Relaxed point defects in ZnGa2Ti (Pmma)

Each is one defect in a periodic cell, named by the atoms that it adds and removes. Nearby atoms may have rearranged, and its site needn't be the most stable one. Unless it was free, the lattice is the bulk crystal's, which may come from another functional.

One interstitial H atom (Ga16HTi8Zn8), relaxed in r2SCAN with the lattice free:
33
Lattice="0 -7.8417 0 -5.526 -3.9209 5.525 0 7.8418 -11.05" pbc="T T T"
Ga -2.726 3.92 -8.275
Ti -1.37 -1.963 -7.052
Ti -1.37 1.961 -7.052
Ga -4.138 -1.953 -6.876
Ga -4.138 1.952 -6.876
Zn -0.163 -0.001 -5.664
Zn -2.795 -0.001 -5.6
Zn -2.752 3.92 -5.581
Ga -1.379 -1.968 -4.31
Ga -1.379 1.966 -4.31
Ti -4.138 -1.963 -4.137
Ti -4.138 1.962 -4.137
Ga -5.512 -3.922 -2.843
Ga -2.763 -3.922 -2.843
Ga -5.511 -0.001 -2.836
Ga -2.764 -0.001 -2.836
Ga -0.023 -0.001 -2.75
Ti -1.379 -5.884 -1.527
Ti -1.379 -1.96 -1.527
Ga -4.138 -5.909 -1.372
Ga -4.138 -1.934 -1.372
Zn -2.586 -3.922 -0.139
Zn -5.511 -0.001 -0.053
Zn -2.764 -0.001 -0.053
H -4.138 -3.922 0.754
Ga -1.37 -5.888 1.215
Ga -1.37 -1.955 1.215
Ti -4.138 -5.803 1.371
Ti -4.138 -2.041 1.371
Ga -5.51 -7.843 2.675
Ga -2.765 -7.843 2.675
Zn -5.48 -7.843 5.45
Zn -5.523 -3.922 5.469
